Relaxed crystal structures

YCuGa2 (Cmmm), relaxed in r2SCAN:
{"group": "Cmmm", "cell": {"a": 4.098, "b": 17.627, "c": 4.051}, "sites": [["Y", "4i", 0, 0.3551, 0], ["Cu", "4j", 0, 0.0789, 0.5], ["Ga", "2a", 0, 0, 0], ["Ga", "2c", 0.5, 0, 0.5], ["Ga", "4j", 0, 0.2131, 0.5]]}

Cs3ErTe3 (C2/m), relaxed in r2SCAN:
{"group": "C2/m", "cell": {"a": 10.436, "b": 15.789, "c": 9.303, "beta": 101.66}, "sites": [["Cs", "4g", 0, 0.1763, 0], ["Cs", "4h", 0, 0.2499, 0.5], ["Cs", "4i", 0.3874, 0, 0.137], ["Er", "4i", 0.1706, 0, 0.644], ["Te", "4i", 0.1029, 0, 0.3195], ["Te", "8j", 0.1988, 0.3518, 0.223]]}

BaMg2Bi2 (P-3m1), relaxed in r2SCANh:
{"group": "P-3m1", "cell": {"a": 4.875, "c": 8.305}, "sites": [["Ba", "1a", 0, 0, 0], ["Mg", "2d", "1/3", "2/3", 0.3784], ["Bi", "2d", "1/3", "2/3", 0.7343]]}

Ba2CdAs2 (Ibam), relaxed in r2SCAN:
{"group": "Ibam", "cell": {"a": 7.15, "b": 13.604, "c": 6.761}, "sites": [["Ba", "8j", 0.1866, 0.3598, 0], ["Cd", "4a", 0, 0, 0.25], ["As", "8j", 0.2172, 0.1129, 0]]}
